Relaxed structures from a DFT study of atomic Si adsorbed on Co/Si-terminated CoSi(100) precovered with 14.1 Si per nm²

They can include metastable forms and reference structures, such as a clean host or a free molecule. Learned potentials proposed many of the starting structures, and made any amorphous part.

A slab (Co64Si87), relaxed in rev-vdW-DF2 with the first 64 atoms held:
151
Lattice="12.4992 0 0 0 12.4992 0 0 0 25" pbc="T T F"
Co 0 2.219 6
Co 6.25 2.219 6
Co 3.125 5.344 6
Co 9.374 5.344 6
Co 0 8.469 6
Co 6.25 8.469 6
Co 3.125 11.594 6
Co 9.374 11.594 6
Si 0.983 0 6.055
Si 7.232 0 6.055
Si 4.107 3.125 6.055
Si 10.357 3.125 6.055
Si 0.983 6.25 6.055
Si 7.232 6.25 6.055
Si 4.107 9.374 6.055
Si 10.357 9.374 6.055
Si 4.687 0.58 6.874
Si 10.937 0.58 6.874
Co 2.468 1.562 6.929
Co 8.718 1.562 6.929
Si 1.562 3.704 6.874
Si 7.812 3.704 6.874
Co 5.593 4.687 6.929
Co 11.842 4.687 6.929
Si 4.687 6.829 6.874
Si 10.937 6.829 6.874
Co 2.468 7.812 6.929
Co 8.718 7.812 6.929
Si 1.562 9.954 6.874
Si 7.812 9.954 6.874
Co 5.593 10.937 6.929
Co 11.842 10.937 6.929
Co 4.687 2.468 8.21
Co 10.937 2.468 8.21
Co 1.562 5.593 8.21
Co 7.812 5.593 8.21
Co 4.687 8.718 8.21
Co 10.937 8.718 8.21
Co 1.562 11.842 8.21
Co 7.812 11.842 8.21
Si 0.58 1.562 8.264
Si 6.829 1.562 8.264
Si 3.704 4.687 8.264
Si 9.954 4.687 8.264
Si 0.58 7.812 8.264
Si 6.829 7.812 8.264
Si 3.704 10.937 8.264
Si 9.954 10.937 8.264
Co 5.344 0 9.139
Co 11.594 0 9.139
Si 3.125 0.983 9.084
Si 9.374 0.983 9.084
Co 2.219 3.125 9.139
Co 8.469 3.125 9.139
Si 0 4.107 9.084
Si 6.25 4.107 9.084
Co 5.344 6.25 9.139
Co 11.594 6.25 9.139
Si 3.125 7.232 9.084
Si 9.374 7.232 9.084
Co 2.219 9.374 9.139
Co 8.469 9.374 9.139
Si 0 10.357 9.084
Si 6.25 10.357 9.084
Co 0.013 2.219 10.417
Co 6.254 2.222 10.398
Co 3.11 5.337 10.419
Co 9.386 5.351 10.436
Co 0.023 8.473 10.425
Co 6.245 8.47 10.413
Co 3.114 11.572 10.427
Co 9.383 11.6 10.437
Si 7.243 0 10.498
Si 4.1 3.128 10.461
Si 10.367 3.151 10.484
Si 0.967 6.24 10.51
Si 7.243 6.249 10.493
Si 4.099 9.373 10.493
Si 10.368 9.4 10.482
Si 0.97 12.479 10.513
Si 4.689 0.574 11.252
Si 10.945 0.57 11.31
Co 2.455 1.533 11.338
Co 8.708 1.575 11.32
Si 1.567 3.675 11.303
Si 7.817 3.744 11.27
Co 5.603 4.688 11.301
Si 4.686 6.817 11.267
Si 10.949 6.818 11.311
Co 8.713 7.822 11.317
Si 1.577 9.927 11.326
Si 7.819 9.992 11.274
Co 5.614 10.934 11.325
Co 11.84 4.699 11.411
Co 2.455 7.787 11.367
Co 11.843 10.946 11.408
Co 4.699 2.456 12.556
Co 10.963 2.456 12.574
Co 4.686 8.653 12.608
Co 10.964 8.7 12.569
Si 6.825 1.612 12.717
Si 3.708 4.693 12.708
Co 1.545 5.509 12.688
Co 7.86 5.634 12.717
Si 6.833 7.84 12.711
Si 3.724 10.92 12.739
Co 1.556 11.764 12.701
Co 7.862 11.884 12.733
Si 0.59 1.579 12.768
Si 0.597 7.853 12.789
Si 10.001 4.701 12.881
Si 10.005 10.948 12.873
Si 3.189 0.86 13.442
Si 6.265 4.01 13.433
Co 8.423 9.383 13.443
Co 5.368 12.495 13.447
Si 9.38 1.029 13.471
Co 8.404 3.149 13.455
Co 5.368 6.198 13.508
Si 3.14 7.07 13.495
Si 9.388 7.269 13.477
Si 6.275 10.28 13.477
Co 2.321 3.032 13.573
Si 0.002 3.92 13.62
Si 0.007 10.192 13.632
Co 11.557 0.046 13.713
Co 11.573 6.29 13.724
Co 2.357 9.286 13.675
Si 4.346 3.469 14.86
Si 1.086 6.101 14.891
Si 1.062 12.444 14.902
Si 4.585 9.568 14.988
Si 7.006 0.117 15.075
Si 7.088 6.349 15.082
Si 8.445 4.413 15.301
Si 8.429 10.701 15.255
Si 4.497 0.141 15.545
Si 4.773 7.239 15.455
Si 10.773 1.278 15.601
Si 8.453 1.999 15.589
Si 10.84 7.558 15.603
Si 8.508 8.268 15.596
Si 2.551 1.651 15.715
Si 1.736 3.886 15.679
Si 10.659 5.229 15.696
Si 1.859 10.29 15.734
Si 10.66 11.466 15.706
Si 2.386 7.835 15.769
Si 11.955 3.319 15.974
Si 12.068 9.631 15.979
Si 3.884 10.82 16.915

A slab (Co64Si87), relaxed in rev-vdW-DF2 with the first 64 atoms held:
151
Lattice="12.4992 0 0 0 12.4992 0 0 0 25" pbc="T T F"
Co 0 2.219 6
Co 6.25 2.219 6
Co 3.125 5.344 6
Co 9.374 5.344 6
Co 0 8.469 6
Co 6.25 8.469 6
Co 3.125 11.594 6
Co 9.374 11.594 6
Si 0.983 0 6.055
Si 7.232 0 6.055
Si 4.107 3.125 6.055
Si 10.357 3.125 6.055
Si 0.983 6.25 6.055
Si 7.232 6.25 6.055
Si 4.107 9.374 6.055
Si 10.357 9.374 6.055
Si 4.687 0.58 6.874
Si 10.937 0.58 6.874
Co 2.468 1.562 6.929
Co 8.718 1.562 6.929
Si 1.562 3.704 6.874
Si 7.812 3.704 6.874
Co 5.593 4.687 6.929
Co 11.842 4.687 6.929
Si 4.687 6.829 6.874
Si 10.937 6.829 6.874
Co 2.468 7.812 6.929
Co 8.718 7.812 6.929
Si 1.562 9.954 6.874
Si 7.812 9.954 6.874
Co 5.593 10.937 6.929
Co 11.842 10.937 6.929
Co 4.687 2.468 8.21
Co 10.937 2.468 8.21
Co 1.562 5.593 8.21
Co 7.812 5.593 8.21
Co 4.687 8.718 8.21
Co 10.937 8.718 8.21
Co 1.562 11.842 8.21
Co 7.812 11.842 8.21
Si 0.58 1.562 8.264
Si 6.829 1.562 8.264
Si 3.704 4.687 8.264
Si 9.954 4.687 8.264
Si 0.58 7.812 8.264
Si 6.829 7.812 8.264
Si 3.704 10.937 8.264
Si 9.954 10.937 8.264
Co 5.344 0 9.139
Co 11.594 0 9.139
Si 3.125 0.983 9.084
Si 9.374 0.983 9.084
Co 2.219 3.125 9.139
Co 8.469 3.125 9.139
Si 0 4.107 9.084
Si 6.25 4.107 9.084
Co 5.344 6.25 9.139
Co 11.594 6.25 9.139
Si 3.125 7.232 9.084
Si 9.374 7.232 9.084
Co 2.219 9.374 9.139
Co 8.469 9.374 9.139
Si 0 10.357 9.084
Si 6.25 10.357 9.084
Co 0.017 2.216 10.429
Co 6.251 2.212 10.429
Co 3.113 5.333 10.423
Co 9.39 5.343 10.439
Co 0.016 8.465 10.42
Co 6.256 8.464 10.418
Co 3.108 11.587 10.433
Co 9.387 11.597 10.441
Si 7.25 -0.001 10.491
Si 4.106 3.118 10.474
Si 10.37 3.148 10.488
Si 0.962 6.237 10.498
Si 7.255 6.244 10.487
Si 4.108 9.371 10.462
Si 10.369 9.395 10.48
Si 0.959 12.492 10.499
Si 4.689 0.577 11.271
Si 10.943 0.569 11.316
Co 2.456 1.568 11.334
Co 8.719 1.582 11.329
Si 1.553 3.693 11.307
Si 7.835 3.748 11.27
Co 5.607 4.694 11.325
Si 4.694 6.816 11.262
Si 10.944 6.81 11.315
Co 2.464 7.804 11.332
Co 8.726 7.822 11.324
Si 1.555 9.934 11.297
Si 7.83 9.995 11.27
Co 5.602 10.951 11.328
Co 11.836 4.693 11.414
Co 11.835 10.942 11.407
Co 4.697 2.393 12.644
Co 10.959 2.456 12.594
Si 3.69 4.688 12.639
Co 4.707 8.638 12.603
Co 10.959 8.694 12.578
Si 3.692 10.916 12.641
Si 6.828 1.558 12.704
Co 1.52 5.53 12.673
Co 7.87 5.634 12.741
Si 0.579 7.848 12.74
Si 6.842 7.812 12.682
Co 1.518 11.764 12.683
Co 7.846 11.888 12.734
Si 0.58 1.611 12.777
Si 10.026 4.682 12.902
Si 9.998 10.938 12.872
Si 3.053 0.816 13.394
Si 6.305 3.985 13.4
Si 3.071 7.076 13.421
Si 6.286 10.232 13.412
Si 9.38 1.01 13.493
Co 8.405 3.129 13.484
Si 9.397 7.26 13.5
Co 8.405 9.375 13.469
Co 2.353 3.069 13.637
Co 2.338 9.306 13.578
Si 12.484 10.166 13.634
Co 11.55 0.034 13.722
Si 0.039 3.929 13.688
Co 5.329 6.211 13.699
Co 5.284 12.452 13.73
Co 11.579 6.283 13.759
Si 1.091 6.226 14.907
Si 1.067 12.378 14.888
Si 7.187 0.081 15.002
Si 4.406 4.255 14.977
Si 7.223 6.349 15.004
Si 4.727 8.047 14.98
Si 4.308 10.496 14.998
Si 4.591 1.758 15.065
Si 8.524 4.401 15.337
Si 8.495 10.647 15.315
Si 10.791 1.286 15.622
Si 8.487 1.998 15.64
Si 8.529 8.255 15.64
Si 2.237 1.733 15.676
Si 2.095 4.258 15.708
Si 10.832 7.522 15.656
Si 2.456 7.961 15.742
Si 1.785 10.206 15.659
Si 10.698 11.469 15.709
Si 10.743 5.203 15.773
Si 12.083 3.275 16.024
Si 12.013 9.578 15.996
Si 1.41 2.975 17.559

A slab (Co64Si87), relaxed in rev-vdW-DF2 with the first 64 atoms held:
151
Lattice="12.4992 0 0 0 12.4992 0 0 0 25" pbc="T T F"
Co 0 2.219 6
Co 6.25 2.219 6
Co 3.125 5.344 6
Co 9.374 5.344 6
Co 0 8.469 6
Co 6.25 8.469 6
Co 3.125 11.594 6
Co 9.374 11.594 6
Si 0.983 0 6.055
Si 7.232 0 6.055
Si 4.107 3.125 6.055
Si 10.357 3.125 6.055
Si 0.983 6.25 6.055
Si 7.232 6.25 6.055
Si 4.107 9.374 6.055
Si 10.357 9.374 6.055
Si 4.687 0.58 6.874
Si 10.937 0.58 6.874
Co 2.468 1.562 6.929
Co 8.718 1.562 6.929
Si 1.562 3.704 6.874
Si 7.812 3.704 6.874
Co 5.593 4.687 6.929
Co 11.842 4.687 6.929
Si 4.687 6.829 6.874
Si 10.937 6.829 6.874
Co 2.468 7.812 6.929
Co 8.718 7.812 6.929
Si 1.562 9.954 6.874
Si 7.812 9.954 6.874
Co 5.593 10.937 6.929
Co 11.842 10.937 6.929
Co 4.687 2.468 8.21
Co 10.937 2.468 8.21
Co 1.562 5.593 8.21
Co 7.812 5.593 8.21
Co 4.687 8.718 8.21
Co 10.937 8.718 8.21
Co 1.562 11.842 8.21
Co 7.812 11.842 8.21
Si 0.58 1.562 8.264
Si 6.829 1.562 8.264
Si 3.704 4.687 8.264
Si 9.954 4.687 8.264
Si 0.58 7.812 8.264
Si 6.829 7.812 8.264
Si 3.704 10.937 8.264
Si 9.954 10.937 8.264
Co 5.344 0 9.139
Co 11.594 0 9.139
Si 3.125 0.983 9.084
Si 9.374 0.983 9.084
Co 2.219 3.125 9.139
Co 8.469 3.125 9.139
Si 0 4.107 9.084
Si 6.25 4.107 9.084
Co 5.344 6.25 9.139
Co 11.594 6.25 9.139
Si 3.125 7.232 9.084
Si 9.374 7.232 9.084
Co 2.219 9.374 9.139
Co 8.469 9.374 9.139
Si 0 10.357 9.084
Si 6.25 10.357 9.084
Co 0.009 2.222 10.414
Co 6.251 2.222 10.407
Co 3.123 5.338 10.44
Co 9.401 5.356 10.425
Co 0.02 8.467 10.426
Co 6.254 8.457 10.426
Co 3.108 11.576 10.431
Co 9.378 11.592 10.434
Si 4.103 3.136 10.458
Si 10.368 3.154 10.473
Si 0.98 6.247 10.518
Si 7.25 6.253 10.49
Si 4.109 9.357 10.482
Si 10.364 9.394 10.485
Si 0.959 12.486 10.496
Si 7.242 12.49 10.485
Si 4.681 0.553 11.257
Si 10.932 0.574 11.305
Co 2.447 1.557 11.309
Co 8.719 1.567 11.305
Si 1.558 3.71 11.297
Si 7.833 3.734 11.253
Si 4.705 6.801 11.29
Si 10.949 6.826 11.319
Co 8.715 7.825 11.331
Si 1.56 9.939 11.308
Si 7.809 9.984 11.278
Co 5.587 10.938 11.346
Co 5.602 4.696 11.36
Co 11.851 4.71 11.396
Co 2.486 7.799 11.37
Co 11.828 10.946 11.394
Co 4.694 2.373 12.556
Co 10.936 2.472 12.57
Co 4.722 8.602 12.637
Co 10.953 8.705 12.589
Si 0.554 1.615 12.725
Si 6.832 1.575 12.67
Si 3.72 4.656 12.741
Co 1.57 5.553 12.72
Co 7.887 5.59 12.664
Si 3.697 10.929 12.682
Co 1.512 11.79 12.679
Co 7.825 11.896 12.711
Si 10.018 4.706 12.845
Si 6.858 7.738 12.792
Si 0.592 7.87 12.755
Si 9.986 10.965 12.857
Si 3.043 0.867 13.405
Co 8.407 3.131 13.431
Si 6.291 3.976 13.435
Si 9.368 1.014 13.479
Co 2.257 3.043 13.498
Si 3.166 7.114 13.519
Si 9.374 7.255 13.493
Co 8.408 9.407 13.451
Si 6.256 10.249 13.453
Si 12.496 3.96 13.595
Co 2.3 9.347 13.554
Si 12.461 10.212 13.629
Co 5.29 0.036 13.741
Co 11.556 0.073 13.686
Co 5.381 6.087 13.745
Co 11.591 6.321 13.758
Si 1.051 0.044 14.889
Si 4.666 2.03 14.881
Si 1.156 6.313 14.938
Si 7.204 0.15 15
Si 4.722 8.675 15.01
Si 8.398 4.504 15.176
Si 4.212 11.002 15.161
Si 4.402 4.459 15.31
Si 8.527 10.733 15.285
Si 1.885 4.09 15.538
Si 10.861 1.368 15.557
Si 8.551 2.06 15.601
Si 6.536 7.386 15.584
Si 10.882 7.572 15.611
Si 8.618 8.399 15.616
Si 1.751 10.337 15.568
Si 2.425 1.797 15.714
Si 10.61 5.259 15.709
Si 10.707 11.546 15.677
Si 2.52 8.102 15.783
Si 12.041 3.435 15.932
Si 12.008 9.66 16.023
Si 6.374 5.235 16.219

A slab (Co64Si86), relaxed in rev-vdW-DF2 with the first 64 atoms held:
150
Lattice="12.4992 0 0 0 12.4992 0 0 0 25" pbc="T T F"
Co 0 2.219 6
Co 6.25 2.219 6
Co 3.125 5.344 6
Co 9.374 5.344 6
Co 0 8.469 6
Co 6.25 8.469 6
Co 3.125 11.594 6
Co 9.374 11.594 6
Si 0.983 0 6.055
Si 7.232 0 6.055
Si 4.107 3.125 6.055
Si 10.357 3.125 6.055
Si 0.983 6.25 6.055
Si 7.232 6.25 6.055
Si 4.107 9.374 6.055
Si 10.357 9.374 6.055
Si 4.687 0.58 6.874
Si 10.937 0.58 6.874
Co 2.468 1.562 6.929
Co 8.718 1.562 6.929
Si 1.562 3.704 6.874
Si 7.812 3.704 6.874
Co 5.593 4.687 6.929
Co 11.842 4.687 6.929
Si 4.687 6.829 6.874
Si 10.937 6.829 6.874
Co 2.468 7.812 6.929
Co 8.718 7.812 6.929
Si 1.562 9.954 6.874
Si 7.812 9.954 6.874
Co 5.593 10.937 6.929
Co 11.842 10.937 6.929
Co 4.687 2.468 8.21
Co 10.937 2.468 8.21
Co 1.562 5.593 8.21
Co 7.812 5.593 8.21
Co 4.687 8.718 8.21
Co 10.937 8.718 8.21
Co 1.562 11.842 8.21
Co 7.812 11.842 8.21
Si 0.58 1.562 8.264
Si 6.829 1.562 8.264
Si 3.704 4.687 8.264
Si 9.954 4.687 8.264
Si 0.58 7.812 8.264
Si 6.829 7.812 8.264
Si 3.704 10.937 8.264
Si 9.954 10.937 8.264
Co 5.344 0 9.139
Co 11.594 0 9.139
Si 3.125 0.983 9.084
Si 9.374 0.983 9.084
Co 2.219 3.125 9.139
Co 8.469 3.125 9.139
Si 0 4.107 9.084
Si 6.25 4.107 9.084
Co 5.344 6.25 9.139
Co 11.594 6.25 9.139
Si 3.125 7.232 9.084
Si 9.374 7.232 9.084
Co 2.219 9.374 9.139
Co 8.469 9.374 9.139
Si 0 10.357 9.084
Si 6.25 10.357 9.084
Co 0.018 2.215 10.425
Co 6.253 2.214 10.42
Co 3.107 5.332 10.431
Co 9.388 5.347 10.442
Co 0.018 8.465 10.425
Co 6.253 8.464 10.42
Co 3.107 11.581 10.431
Co 9.388 11.596 10.442
Si 7.252 -0.001 10.486
Si 4.105 3.116 10.466
Si 10.371 3.15 10.481
Si 0.961 6.237 10.506
Si 7.252 6.249 10.486
Si 4.105 9.366 10.466
Si 10.371 9.4 10.481
Si 0.961 12.486 10.506
Si 4.689 0.567 11.266
Si 10.945 0.572 11.312
Co 2.461 1.551 11.341
Co 8.726 1.581 11.321
Si 1.554 3.687 11.304
Si 7.829 3.748 11.268
Co 5.6 4.696 11.324
Si 4.689 6.817 11.266
Si 10.945 6.821 11.313
Co 2.46 7.801 11.341
Co 8.725 7.831 11.322
Si 1.554 9.937 11.303
Si 7.83 9.998 11.268
Co 5.601 10.946 11.323
Co 11.838 4.699 11.41
Co 11.838 10.949 11.409
Co 4.704 2.385 12.616
Co 10.958 2.458 12.584
Si 3.689 4.671 12.642
Co 4.704 8.636 12.616
Co 10.958 8.708 12.584
Si 3.688 10.919 12.641
Si 6.837 1.565 12.68
Co 1.521 5.512 12.707
Co 7.849 5.645 12.73
Si 6.837 7.814 12.681
Co 1.521 11.762 12.707
Co 7.849 11.895 12.731
Si 0.578 1.604 12.759
Si 0.578 7.854 12.759
Si 10.001 4.699 12.875
Si 10.001 10.948 12.875
Si 3.065 0.823 13.432
Si 6.288 3.984 13.406
Si 3.066 7.073 13.432
Si 6.288 10.233 13.406
Si 9.386 1.018 13.49
Co 8.401 3.136 13.471
Si 9.385 7.268 13.491
Co 8.401 9.386 13.471
Co 2.335 3.05 13.587
Si 12.477 3.932 13.649
Co 2.335 9.3 13.588
Si 12.476 10.182 13.649
Co 11.568 0.052 13.743
Co 5.311 6.193 13.702
Co 11.568 6.301 13.744
Co 5.311 12.44 13.701
Si 1.088 6.197 14.925
Si 1.089 12.447 14.926
Si 7.204 0.111 15.002
Si 4.73 1.768 14.994
Si 4.316 4.218 14.989
Si 7.205 6.362 15.001
Si 4.729 8.021 14.995
Si 4.315 10.47 14.989
Si 8.488 4.407 15.319
Si 8.489 10.657 15.319
Si 10.838 1.307 15.623
Si 8.527 2.013 15.636
Si 1.786 3.974 15.642
Si 10.838 7.557 15.624
Si 8.528 8.263 15.638
Si 1.787 10.225 15.642
Si 2.453 1.705 15.748
Si 10.69 5.236 15.717
Si 2.452 7.955 15.749
Si 10.692 11.485 15.716
Si 12.016 3.356 16.03
Si 12.017 9.605 16.03
